Relaxed point defects in Bi14Mo5O36 (C2)

Each is one defect in a periodic cell, named by the atoms that it adds and removes. Nearby atoms may have rearranged, and its site needn't be the most stable one. Unless it was free, the lattice is the bulk crystal's, which may come from another functional.

One interstitial Li atom (Bi28LiMo10O72, charge -1, atomic moments summing to 1.8 μB), loosely relaxed in r2SCAN:
111
Lattice="1.4571 -5.6649 -8.5403 -1.4571 -5.6649 8.5403 -17.2408 -2.8325 -0.0618" pbc="T T T"
O -13.502 -7.798 -7.582
O -0.195 -6.652 -7.109
Bi -9.843 -8.443 -6.626
O -3.371 -7.827 -6.29
Bi -15.326 -8.444 -5.844
O -8.216 -7.25 -5.834
O -5.899 -6.184 -5.378
O -11.179 -7.257 -5.342
O -13.876 -6.958 -4.92
O -13.855 -9.834 -4.825
Bi -3.703 -5.755 -4.733
Bi -6.517 -8.147 -4.481
O 0.683 -7.233 -4.302
O 0.705 -4.399 -4.308
Bi -12.117 -8.666 -3.883
O -2.026 -7.071 -3.822
Bi -9.274 -5.303 -3.801
O -1.958 -4.15 -3.72
Bi -14.805 -11.253 -3.427
Bi -14.839 -5.618 -3.437
O -9.866 -8.928 -3.297
O -4.725 -7.149 -3.294
O -4.646 -4.391 -3.219
O -7.518 -7.052 -2.912
Bi -0.405 -5.747 -2.862
O -7.568 -10.002 -2.695
O -7.633 -4.341 -2.57
O -12.467 -10.736 -2.521
O -12.389 -5.056 -2.439
Bi -3.201 -8.577 -2.313
Bi -3.187 -2.927 -2.299
O -15.448 -9.374 -1.95
Bi -5.944 -5.61 -1.913
Bi -8.795 -8.41 -1.562
O -10.439 -6.791 -1.496
Bi -8.81 -2.655 -1.521
O -13.471 -7.492 -1.417
O -16.37 -12.353 -1.228
O -16.286 -7.017 -1.139
O -0.957 -2.086 -1.138
O -1.175 -7.6 -1.028
Mo -11.677 -11.164 -0.894
O -2.123 -10.474 -0.861
Li -11.757 -8.085 -0.817
Mo -11.624 -5.425 -0.846
O -2.097 -4.785 -0.826
O -10.617 -9.626 -0.559
Mo -14.556 -8.61 -0.566
O -5.156 -3.547 -0.567
O -5.115 -9.281 -0.538
Mo -14.267 -2.842 -0.536
O -10.332 -4.238 -0.301
O -4.026 -6.816 -0.235
O -4.057 -1.116 -0.201
Mo -17.213 -11.298 -0.102
O -13.319 -9.821 -0.097
Mo -17.103 -5.795 -0.119
O -13.085 -4.085 0.023
O -6.782 -7.048 0.25
O -6.847 -1.335 0.268
O -15.867 -4.682 0.45
Mo -2.83 -11.373 0.506
Mo -2.815 -5.739 0.5
O -16.036 -10.14 0.564
O -12 -6.477 0.695
O -11.809 -11.832 0.823
Mo -5.803 -2.659 0.843
Mo -5.75 -8.356 0.858
O -14.912 -7.808 1.039
O -0.609 -9.385 1.344
O -0.56 -3.723 1.394
O -1.666 -6.619 1.532
O -6.998 -3.784 1.53
Bi -8.672 -11.287 1.647
O -6.951 -9.448 1.582
Bi -8.638 -5.644 1.593
O -3.658 -4.682 1.615
O -3.615 -10.329 1.682
Bi -11.296 -8.53 2.041
Bi -13.918 -11.436 2.24
Bi -13.872 -5.881 2.162
O -4.771 -7.818 2.255
Bi -16.748 -8.444 2.707
O -9.664 -7.271 2.698
O -9.752 -4.322 2.894
O -9.748 -9.997 3.037
O -7.352 -6.188 3.173
O -12.548 -4.34 3.245
Bi -2.343 -8.521 3.337
O -12.58 -7.264 3.274
Bi -2.335 -2.893 3.314
O -12.593 -10.01 3.358
O -15.288 -6.991 3.637
O -15.27 -9.883 3.741
Bi -5.149 -5.753 3.797
Bi -7.958 -8.144 4.059
O -0.789 -4.4 4.198
O -0.747 -7.249 4.311
Bi -10.729 -5.291 4.609
O -3.442 -7.024 4.733
Bi -13.605 -8.613 4.752
O -3.387 -4.171 4.836
O -6.146 -7.156 5.236
O -6.106 -4.389 5.287
O -11.402 -8.942 5.368
O -8.965 -7.093 5.648
Bi -1.857 -5.699 5.696
O -16.612 -9.114 6.587
Bi -7.387 -5.607 6.599
O -11.682 -6.49 7.002
O -14.668 -7.258 7.339

One interstitial Li atom (Bi28LiMo10O72, charge -3, atomic moments summing to 1.8 μB), loosely relaxed in r2SCAN:
111
Lattice="1.4571 -5.6649 -8.5403 -1.4571 -5.6649 8.5403 -17.2408 -2.8325 -0.0618" pbc="T T T"
O -13.249 -7.914 -7.275
Bi -10.018 -8.471 -6.597
Bi -15.204 -8.312 -5.898
O -8.31 -7.353 -5.863
O -6.001 -6.252 -5.432
O -11.166 -7.234 -5.173
O -13.864 -9.864 -4.788
O -13.88 -6.917 -4.805
Bi -3.78 -5.746 -4.771
Bi -6.641 -8.188 -4.492
O 0.617 -4.445 -4.356
O 0.604 -7.287 -4.299
O -2.095 -7.025 -3.873
Bi -9.358 -5.307 -3.806
O -2.02 -4.179 -3.786
Bi -12.178 -8.683 -3.699
Bi -14.926 -11.242 -3.51
O -4.764 -7.183 -3.354
Bi -14.777 -5.483 -3.322
O -4.698 -4.42 -3.264
O -9.969 -8.951 -3.187
O -7.592 -7.074 -2.918
Bi -0.423 -5.822 -2.904
O -7.651 -9.999 -2.622
O -12.462 -5.098 -2.555
O -7.66 -4.346 -2.646
O -12.319 -10.79 -2.509
Bi -3.162 -8.553 -2.422
Bi -3.171 -2.895 -2.397
O -15.156 -9.063 -2.134
Bi -6.02 -5.661 -1.981
Bi -8.962 -8.363 -1.454
O -0.883 -7.838 -1.541
O -10.356 -6.614 -1.503
Bi -8.956 -2.757 -1.422
O -0.883 -2.268 -1.402
O -13.377 -12.775 -1.07
O -13.279 -7.182 -1.068
O -16.063 -6.889 -0.858
Mo -11.796 -5.531 -0.85
O -2.081 -4.829 -0.856
O -16.109 -12.573 -0.807
Mo -11.697 -11.171 -0.818
O -1.837 -10.142 -0.634
Mo -14.48 -8.456 -0.558
Li -14.649 -11.282 -0.541
O -10.537 -4.147 -0.473
Mo -14.49 -2.789 -0.517
O -10.511 -9.772 -0.389
O -5.17 -9.336 -0.443
O -5.144 -3.635 -0.431
O -4.083 -6.768 -0.314
O -13.322 -9.896 -0.182
O -13.272 -4.113 -0.229
Mo -17.089 -5.637 -0.113
Mo -0.1 -8.511 -0.033
O -6.865 -7.018 0.181
O -6.794 -1.334 0.198
O -16.021 -10.087 0.288
O -15.961 -4.334 0.309
Mo -2.615 -11.342 0.44
Mo -2.751 -5.861 0.41
Mo -5.925 -8.38 0.845
O -11.864 -11.875 0.929
O -11.89 -6.154 0.917
Mo -5.93 -2.733 0.867
O -1.516 -7.01 0.981
O -1.404 -1.133 1.073
O -14.717 -7.946 1.259
O -0.436 -3.631 1.434
O -7.177 -9.443 1.529
Bi -8.834 -11.344 1.605
O -0.41 -9.305 1.615
Bi -8.843 -5.691 1.621
O -7.189 -3.785 1.55
O -3.351 -10.569 1.84
O -3.298 -4.951 1.817
Bi -11.476 -8.491 1.946
O -4.889 -7.935 2.212
Bi -13.892 -5.809 2.223
O -4.844 -2.269 2.184
Bi -13.892 -11.489 2.329
Bi -16.59 -8.425 2.536
O -9.794 -7.346 2.691
O -9.901 -10.042 2.94
O -9.87 -4.373 2.972
O -7.462 -6.252 3.117
Bi -2.338 -2.981 3.241
Bi -2.261 -8.662 3.288
O -12.657 -7.219 3.33
O -12.635 -9.953 3.386
O -12.639 -4.31 3.356
O -15.383 -6.94 3.627
O -15.309 -9.815 3.753
Bi -5.22 -5.8 3.791
Bi -8.087 -8.18 4.074
O -0.822 -4.401 4.141
O -0.815 -7.275 4.302
Bi -10.794 -5.317 4.74
O -3.457 -4.163 4.732
Bi -13.615 -8.602 4.838
O -3.546 -7.008 4.764
O -6.227 -7.216 5.182
O -6.122 -4.438 5.281
O -11.429 -8.923 5.356
O -9.039 -7.078 5.645
Bi -1.794 -5.771 5.605
O -16.623 -9.036 6.399
Bi -7.463 -5.641 6.577
O -11.714 -6.612 7.142
O -5.263 -6.572 8.039

One interstitial Li atom (Bi28LiMo10O72, charge -2, atomic moments summing to 2.7 μB), loosely relaxed in r2SCAN:
111
Lattice="1.4571 -5.6649 -8.5403 -1.4571 -5.6649 8.5403 -17.2408 -2.8325 -0.0618" pbc="T T T"
O -5.095 -6.743 -8.03
Mo -1.209 -5.762 -8.036
O -13.647 -7.653 -7.763
O -0.303 -6.555 -6.673
Bi -9.807 -8.442 -6.639
O -3.275 -7.863 -6.067
O -8.211 -7.163 -5.849
Bi -15.382 -8.634 -5.716
O -11.126 -7.235 -5.359
O -5.898 -6.09 -5.315
O -13.79 -7 -4.859
O -13.727 -9.908 -4.778
Bi -3.66 -5.787 -4.753
Bi -6.494 -8.109 -4.691
O -16.44 -10.124 -4.334
O -16.425 -7.304 -4.253
Bi -9.233 -5.337 -4.117
Bi -12.075 -8.598 -3.857
O -1.901 -6.96 -3.848
O -1.903 -4.091 -3.715
Bi -14.894 -11.435 -3.377
Bi -14.929 -5.762 -3.404
O -4.653 -7.136 -3.315
O -4.638 -4.371 -3.308
O -9.848 -9.029 -3.201
O -7.42 -7.17 -2.928
Bi -0.505 -5.596 -2.757
O -7.543 -10.125 -2.737
O -7.539 -4.464 -2.743
O -12.376 -10.699 -2.317
O -12.385 -5.027 -2.306
Bi -3.311 -2.971 -2.302
Bi -3.372 -8.715 -2.219
Bi -5.876 -5.614 -1.969
O -13.668 -7.577 -1.777
Bi -8.502 -2.798 -1.723
Bi -8.545 -8.488 -1.637
O -10.172 -6.596 -1.594
O -16.712 -12.196 -1.437
O -15.649 -9.534 -1.405
O -16.623 -6.576 -1.414
O -15.621 -3.882 -1.419
O -2.447 -5.039 -1.211
O -2.341 -10.647 -1.124
Mo -11.413 -11.169 -0.895
Mo -11.399 -5.505 -0.903
O -5.401 -3.307 -0.881
O -5.199 -9.313 -0.724
O -1.202 -1.652 -0.659
Mo -14.416 -8.597 -0.556
Mo -14.402 -2.936 -0.555
O -1.333 -7.389 -0.439
O -10.415 -9.835 -0.259
O -10.387 -4.176 -0.286
Mo -0.099 -2.87 0.018
O -3.897 -1.324 0.05
O -13.176 -9.679 0.128
Mo -0.141 -8.583 0.077
O -4.105 -6.875 0.122
O -13.172 -4.002 0.166
O -6.875 -6.962 0.255
O -12.081 -12.13 0.455
O -12.067 -6.456 0.453
Mo -2.856 -5.599 0.497
Li -5.497 -10.808 0.74
Mo -5.561 -8.144 0.738
O -15.077 -7.67 0.813
Mo -5.509 -2.629 0.832
O -1.092 -4.025 0.918
O -1 -9.812 1.044
O -16.267 -10.636 1.147
O -16.231 -4.989 1.144
O -3.938 -4.335 1.147
O -3.741 -10.318 1.391
Bi -8.411 -5.469 1.439
Bi -8.382 -11.171 1.483
O -6.848 -9.558 1.46
O -6.952 -3.612 1.485
Bi -11.258 -8.448 1.867
O -2.065 -6.28 2.004
Bi -14.037 -11.436 2.269
Bi -14.026 -5.776 2.273
O -9.54 -7.185 2.423
O -4.877 -7.885 2.534
Bi -16.848 -8.613 2.816
O -9.698 -9.873 2.871
O -9.686 -4.259 2.852
O -7.272 -6.087 3.092
O -12.534 -7.224 3.203
O -12.514 -10.02 3.26
Bi -2.522 -8.355 3.272
O -12.494 -4.325 3.25
Bi -2.454 -2.748 3.341
Bi -7.857 -8.15 3.692
O -15.25 -7.016 3.673
Bi -5.076 -5.817 3.655
O -15.225 -9.876 3.751
O -17.923 -10.134 4.141
O -17.855 -7.287 4.305
Bi -10.706 -5.307 4.441
Bi -13.52 -8.606 4.675
O -3.401 -6.993 4.736
O -3.353 -4.098 4.885
O -6.087 -7.157 5.093
O -6.095 -4.412 5.213
O -11.311 -9.035 5.339
O -8.898 -7.192 5.419
Bi -1.962 -5.586 5.802
Bi -7.347 -5.719 6.427
O -15.103 -7.58 6.769
O -11.625 -6.569 6.95

One interstitial Li atom (Bi28LiMo10O72, atomic moments summing to 0.9 μB), loosely relaxed in r2SCAN:
111
Lattice="1.4571 -5.6649 -8.5403 -1.4571 -5.6649 8.5403 -17.2408 -2.8325 -0.0618" pbc="T T T"
O -5.169 -6.786 -8.036
Mo -1.189 -5.817 -8.035
O -13.686 -7.6 -7.781
Bi -9.879 -8.439 -6.683
O -0.257 -6.601 -6.693
O -3.323 -7.918 -6.099
O -8.188 -7.197 -5.938
Bi -15.355 -8.558 -5.743
O -11.158 -7.231 -5.38
O -5.901 -6.106 -5.293
O -13.825 -6.984 -4.877
O -13.757 -9.911 -4.785
Bi -3.637 -5.865 -4.706
Bi -6.469 -8.141 -4.612
O -16.47 -10.06 -4.281
O -16.488 -7.237 -4.288
Bi -9.269 -5.309 -4.104
Bi -12.1 -8.586 -3.86
O -1.924 -7.058 -3.742
O -1.892 -4.148 -3.671
Bi -14.883 -11.384 -3.369
Bi -14.87 -5.67 -3.382
O -9.88 -8.994 -3.264
O -4.681 -7.191 -3.301
O -4.568 -4.44 -3.251
O -7.486 -7.138 -2.955
O -7.546 -4.384 -2.811
O -7.568 -10.089 -2.724
Bi -0.417 -5.634 -2.747
O -12.394 -10.678 -2.34
Bi -3.269 -8.692 -2.27
O -12.469 -4.957 -2.293
Bi -3.266 -2.927 -2.312
Bi -5.927 -5.562 -1.99
Bi -8.636 -8.46 -1.679
O -13.582 -7.488 -1.702
O -15.512 -3.744 -1.66
Bi -8.576 -2.803 -1.677
O -10.295 -6.61 -1.648
O -16.662 -12.24 -1.454
O -15.572 -9.458 -1.542
O -16.571 -6.586 -1.375
O -2.254 -10.631 -1.057
Mo -11.467 -11.195 -0.902
Mo -11.468 -5.496 -0.912
O -2.227 -4.913 -0.924
O -5.48 -3.341 -0.883
O -5.138 -9.318 -0.665
O -1.18 -1.692 -0.66
Mo -14.398 -8.553 -0.57
Mo -14.403 -2.888 -0.555
O -1.36 -7.538 -0.531
O -10.429 -9.873 -0.336
O -10.403 -4.195 -0.326
O -4.128 -6.961 -0.201
Mo -17.208 -5.629 -0.016
O -3.904 -1.327 0.002
O -13.188 -9.662 0.109
Mo -0.117 -8.637 0.058
O -13.179 -3.944 0.196
O -6.834 -7.11 0.28
O -12.075 -12.072 0.546
O -12.086 -6.399 0.501
Mo -3.005 -5.71 0.468
Li -5.405 -11.006 0.773
Mo -5.627 -8.297 0.772
O -15.076 -7.674 0.826
Mo -5.59 -2.687 0.836
O -15.972 -4.699 0.865
O -16.252 -10.556 1.029
O -0.91 -9.828 1.134
O -4.111 -4.503 1.128
O -0.724 -3.804 1.273
O -3.711 -10.404 1.423
Bi -8.489 -11.342 1.531
O -6.659 -9.59 1.5
Bi -8.466 -5.451 1.518
O -7.072 -3.634 1.493
Bi -11.301 -8.45 1.874
O -2.072 -6.266 1.869
Bi -14.047 -11.416 2.239
O -4.742 -7.8 2.25
Bi -14.021 -5.754 2.249
O -9.621 -7.181 2.548
O -9.729 -9.903 2.844
Bi -16.816 -8.512 2.765
O -9.724 -4.266 2.854
O -7.292 -6.127 3.123
O -12.535 -9.983 3.25
O -12.558 -7.214 3.201
O -12.522 -4.318 3.235
Bi -2.354 -8.481 3.394
Bi -2.367 -2.787 3.367
O -15.296 -7.013 3.647
O -15.241 -9.861 3.754
Bi -7.996 -8.137 3.784
Bi -5.082 -5.77 3.753
O -17.945 -10.079 4.19
O -17.909 -7.22 4.269
Bi -10.76 -5.305 4.435
Bi -13.54 -8.582 4.686
O -3.436 -7.085 4.754
O -3.389 -4.191 4.83
O -6.11 -7.186 5.137
O -6.103 -4.428 5.226
O -11.346 -9.028 5.338
O -8.947 -7.151 5.481
Bi -1.905 -5.642 5.774
Bi -7.395 -5.726 6.433
O -14.994 -7.474 6.91
O -11.715 -6.649 6.964

One interstitial H atom (Bi28HMo10O72, charge +1), loosely relaxed in r2SCAN:
111
Lattice="1.4571 -5.6649 -8.5403 -1.4571 -5.6649 8.5403 -17.2408 -2.8325 -0.0618" pbc="T T T"
O -13.576 -7.685 -7.718
O -0.419 -6.415 -6.769
Bi -9.888 -8.435 -6.609
O -3.287 -7.787 -6.291
O -8.187 -7.225 -5.941
Bi -15.379 -8.515 -5.801
O -5.898 -6.146 -5.363
O -11.158 -7.226 -5.255
O -13.871 -7.055 -4.852
O -13.799 -9.934 -4.832
Bi -3.677 -5.754 -4.793
Bi -6.478 -8.139 -4.581
O 0.729 -7.24 -4.308
O 0.715 -4.376 -4.278
Bi -9.258 -5.324 -4.042
Bi -12.152 -8.636 -3.813
O -2.008 -7.043 -3.822
O -1.96 -4.148 -3.741
Bi -14.922 -11.357 -3.433
Bi -14.953 -5.694 -3.41
O -4.698 -7.154 -3.349
O -4.637 -4.403 -3.279
O -9.92 -8.967 -3.211
O -7.49 -7.137 -2.95
Bi -0.49 -5.614 -2.824
O -7.539 -4.371 -2.751
O -7.583 -10.04 -2.694
O -12.521 -10.644 -2.273
Bi -3.254 -8.58 -2.31
O -12.318 -5.02 -2.349
Bi -3.262 -2.926 -2.299
Bi -5.898 -5.607 -1.978
O -15.521 -9.387 -1.835
Bi -8.609 -2.765 -1.671
Bi -8.64 -8.43 -1.646
O -10.017 -6.349 -1.58
O -16.547 -12.316 -1.386
O -13.625 -7.612 -1.446
O -16.638 -6.632 -1.404
Mo -11.552 -11.273 -0.901
O -2.146 -10.467 -0.867
Mo -11.329 -5.34 -0.917
O -2.215 -4.859 -0.946
O -5.234 -9.173 -0.763
O -1.225 -7.504 -0.795
H -13.056 -7.122 -0.81
O -5.226 -3.525 -0.749
O -1.268 -1.79 -0.72
Mo -14.326 -2.879 -0.578
O -10.519 -9.94 -0.361
Mo -14.648 -8.835 -0.387
O -4.041 -6.876 -0.161
O -10.398 -3.979 -0.228
O -4.049 -1.205 -0.233
Mo -17.232 -11.327 -0.095
Mo -0.069 -2.868 0.02
O -13.133 -4.02 0.092
O -13.317 -9.789 0.26
O -11.992 -6.426 0.338
O -6.779 -1.418 0.326
O -6.784 -7.1 0.357
Mo -2.894 -11.376 0.48
Mo -2.883 -5.693 0.494
O -12.032 -12.115 0.632
O -15.962 -10.234 0.619
Mo -5.674 -8.395 0.824
O -15.218 -7.701 0.843
O -16.085 -4.734 0.796
Mo -5.67 -2.71 0.816
O -0.626 -9.406 1.336
O -0.817 -3.86 1.295
O -3.884 -10.22 1.359
O -3.861 -4.55 1.398
O -6.83 -9.55 1.519
Bi -8.559 -11.286 1.554
Bi -8.554 -5.599 1.574
O -6.822 -3.844 1.552
O -1.847 -6.47 1.73
Bi -11.3 -8.497 1.891
Bi -14.013 -11.48 2.311
O -4.778 -7.83 2.294
Bi -14.058 -5.731 2.282
O -9.643 -7.23 2.58
O -9.735 -9.949 2.84
Bi -16.862 -8.514 2.776
O -9.742 -4.299 2.883
O -12.598 -7.244 3.145
O -7.342 -6.132 3.187
O -12.523 -10.006 3.251
Bi -2.401 -8.456 3.323
O -12.589 -4.364 3.322
Bi -2.394 -2.796 3.328
O -15.315 -7.013 3.622
O -15.263 -9.925 3.748
Bi -5.122 -5.764 3.758
Bi -7.925 -8.136 3.943
O -0.742 -7.239 4.278
O -0.731 -4.406 4.284
Bi -10.749 -5.296 4.515
Bi -13.556 -8.606 4.651
O -3.438 -7.036 4.731
O -3.383 -4.16 4.843
O -6.151 -7.158 5.193
O -11.366 -9.039 5.341
O -6.088 -4.397 5.256
O -8.956 -7.101 5.541
Bi -1.922 -5.655 5.756
Bi -7.353 -5.599 6.559
O -16.869 -9.344 6.804
O -11.811 -6.676 6.882
O -14.856 -7.418 6.98

One interstitial H atom (Bi28HMo10O72, charge -1), loosely relaxed in r2SCAN:
111
Lattice="1.4571 -5.6649 -8.5403 -1.4571 -5.6649 8.5403 -17.2408 -2.8325 -0.0618" pbc="T T T"
O -13.693 -7.617 -7.748
O -0.316 -6.502 -6.822
Bi -9.872 -8.49 -6.645
O -3.293 -7.81 -6.229
O -8.188 -7.212 -5.96
Bi -15.341 -8.465 -5.802
O -11.153 -7.266 -5.366
O -5.889 -6.135 -5.366
O -13.843 -6.965 -4.89
O -13.797 -9.873 -4.805
Bi -3.662 -5.779 -4.785
Bi -6.514 -8.124 -4.593
O -16.51 -10.042 -4.327
O 0.723 -4.368 -4.278
Bi -9.308 -5.27 -4.111
Bi -12.086 -8.601 -3.836
O -1.974 -7.034 -3.794
O -1.922 -4.161 -3.708
Bi -14.878 -11.3 -3.413
O -4.683 -7.163 -3.357
Bi -14.883 -5.607 -3.415
O -9.89 -8.954 -3.29
O -4.642 -4.387 -3.297
O -7.485 -7.123 -2.957
Bi -0.419 -5.629 -2.806
O -7.585 -10.071 -2.659
O -7.576 -4.387 -2.669
O -12.42 -10.681 -2.371
Bi -3.234 -8.593 -2.314
O -12.586 -4.879 -2.289
Bi -3.241 -2.929 -2.287
Bi -5.899 -5.615 -1.977
O -15.367 -9.257 -1.814
O -10.524 -6.682 -1.81
Bi -8.703 -8.429 -1.659
Bi -8.685 -2.83 -1.59
O -13.372 -7.325 -1.495
O -16.576 -12.291 -1.435
O -16.536 -6.616 -1.375
Mo -11.613 -5.579 -0.957
Mo -11.564 -11.249 -0.889
O -2.178 -10.496 -0.926
O -2.181 -4.82 -0.916
O -1.246 -7.494 -0.763
O -1.231 -1.801 -0.812
O -5.192 -9.159 -0.696
O -5.204 -3.537 -0.747
Mo -14.327 -8.499 -0.586
Mo -14.396 -2.848 -0.557
O -10.432 -9.976 -0.408
O -10.466 -4.328 -0.443
O -4.059 -6.815 -0.19
O -3.993 -1.236 -0.17
Mo -0.03 -8.535 -0.011
Mo -0.024 -2.825 -0.006
O -13.171 -9.676 0.065
O -13.231 -3.966 0.199
O -6.788 -7.02 0.277
O -6.755 -1.483 0.382
Mo -2.825 -11.396 0.49
Mo -2.891 -5.663 0.493
H -9.546 -7.566 0.621
O -12.054 -6.35 0.638
O -12.09 -12.03 0.657
O -16.063 -10.352 0.712
O -16.064 -4.65 0.749
Mo -5.712 -8.322 0.814
O -15.058 -7.677 0.819
Mo -5.634 -2.776 0.856
O -0.755 -9.51 1.297
O -0.751 -3.81 1.286
O -3.798 -10.285 1.43
O -3.862 -4.497 1.39
Bi -8.545 -11.271 1.545
O -6.876 -9.464 1.521
Bi -8.65 -5.758 1.593
O -6.766 -3.925 1.558
O -1.889 -6.429 1.745
Bi -11.154 -8.292 1.804
Bi -13.992 -11.412 2.237
O -4.756 -7.809 2.249
Bi -14.013 -5.758 2.225
Bi -16.823 -8.467 2.731
O -9.697 -9.929 2.82
O -9.771 -4.281 2.92
O -9.789 -7.059 3.006
O -7.294 -6.315 3.107
O -12.635 -7.21 3.178
O -12.584 -10.068 3.344
Bi -2.373 -8.469 3.338
O -12.546 -4.342 3.255
Bi -2.359 -2.792 3.336
O -15.343 -6.983 3.628
O -15.283 -9.841 3.728
Bi -5.157 -5.78 3.773
Bi -7.95 -8.168 4.101
O -0.746 -7.208 4.255
O -0.735 -4.369 4.264
Bi -10.776 -5.347 4.504
Bi -13.549 -8.573 4.662
O -3.471 -7.047 4.731
O -3.4 -4.147 4.821
O -6.177 -7.153 5.246
O -11.325 -8.973 5.29
O -6.115 -4.414 5.28
O -8.918 -7.137 5.745
Bi -1.902 -5.627 5.737
Bi -7.374 -5.594 6.637
O -16.899 -9.307 6.771
O -14.898 -7.379 7.043
O -11.879 -6.78 7.01

One interstitial H atom (Bi28HMo10O72, charge -3, atomic moments summing to 1.8 μB), loosely relaxed in r2SCAN:
111
Lattice="1.4571 -5.6649 -8.5403 -1.4571 -5.6649 8.5403 -17.2408 -2.8325 -0.0618" pbc="T T T"
O -13.493 -7.79 -7.562
O -0.19 -6.622 -7.048
Bi -9.872 -8.564 -6.62
O -3.322 -7.826 -6.302
O -8.236 -7.299 -5.907
Bi -15.27 -8.403 -5.843
O -5.925 -6.219 -5.396
O -11.174 -7.318 -5.342
O -13.877 -6.919 -4.917
O -13.839 -9.823 -4.807
Bi -3.743 -5.801 -4.779
Bi -6.596 -8.214 -4.509
O 0.667 -4.414 -4.342
O 0.679 -7.251 -4.244
Bi -9.307 -5.309 -3.949
Bi -12.068 -8.663 -3.784
O -2.015 -7.045 -3.819
O -1.94 -4.166 -3.708
Bi -14.777 -11.205 -3.399
O -4.718 -7.206 -3.354
Bi -14.802 -5.563 -3.422
O -9.896 -8.95 -3.316
O -4.664 -4.426 -3.269
O -7.517 -7.102 -2.938
Bi -0.406 -5.713 -2.876
O -7.578 -10.05 -2.748
O -7.615 -4.363 -2.646
O -12.429 -10.783 -2.542
O -12.488 -5.08 -2.484
Bi -3.233 -8.598 -2.332
Bi -3.234 -2.944 -2.309
O -15.205 -9.106 -2.046
Bi -5.985 -5.671 -1.974
O -10.398 -6.731 -1.667
Bi -8.914 -8.419 -1.525
Bi -8.88 -2.802 -1.472
O -16.418 -12.411 -1.253
O -13.301 -7.255 -1.17
O -16.335 -6.816 -1.163
O -1.116 -1.999 -1.083
O -1.205 -7.618 -1.036
Mo -11.686 -11.254 -0.895
Mo -11.689 -5.593 -0.917
O -2.092 -10.436 -0.817
O -2.104 -4.756 -0.815
O -10.489 -9.866 -0.558
O -5.139 -9.232 -0.577
Mo -14.378 -8.518 -0.555
O -5.129 -3.596 -0.611
O -10.44 -4.274 -0.51
Mo -14.344 -2.879 -0.55
O -4.037 -6.787 -0.282
O -3.997 -1.158 -0.259
Mo -17.223 -11.312 -0.135
O -13.242 -9.811 -0.11
Mo -17.191 -5.685 -0.108
O -13.205 -4.152 -0.031
O -6.81 -7.028 0.218
O -6.823 -1.464 0.3
O -16.014 -10.134 0.379
Mo -2.816 -11.4 0.495
Mo -2.856 -5.711 0.49
O -15.989 -4.535 0.47
O -11.901 -11.912 0.829
Mo -5.787 -8.344 0.829
H -9.438 -7.781 0.76
O -11.818 -6.286 0.855
Mo -5.75 -2.763 0.855
O -14.923 -7.825 1.044
O -0.551 -9.324 1.395
O -0.583 -3.692 1.396
O -6.96 -9.468 1.541
O -1.722 -6.593 1.528
Bi -8.668 -11.323 1.588
O -3.667 -10.364 1.624
Bi -8.761 -5.818 1.593
O -3.729 -4.659 1.593
O -6.89 -3.907 1.561
Bi -11.161 -8.342 1.808
Bi -13.856 -11.477 2.199
O -4.772 -7.816 2.202
Bi -13.909 -5.849 2.196
Bi -16.757 -8.407 2.697
O -9.729 -9.985 2.91
O -9.811 -4.34 2.935
O -9.85 -7.115 3.056
O -7.359 -6.361 3.086
O -12.671 -7.292 3.208
Bi -2.344 -8.534 3.337
O -12.593 -4.369 3.278
Bi -2.331 -2.873 3.337
O -12.606 -10.104 3.378
O -15.372 -6.922 3.625
O -15.324 -9.802 3.749
Bi -5.223 -5.803 3.772
Bi -8.045 -8.214 4.14
O -0.815 -4.423 4.2
O -0.798 -7.259 4.309
Bi -10.748 -5.383 4.627
Bi -13.543 -8.637 4.715
O -3.505 -7.043 4.711
O -3.418 -4.162 4.818
O -6.211 -7.183 5.246
O -11.354 -8.967 5.296
O -6.129 -4.445 5.29
Bi -1.886 -5.71 5.672
O -8.967 -7.131 5.751
O -16.713 -9.143 6.569
Bi -7.448 -5.635 6.611
O -11.805 -6.745 7.033
O -14.75 -7.3 7.309
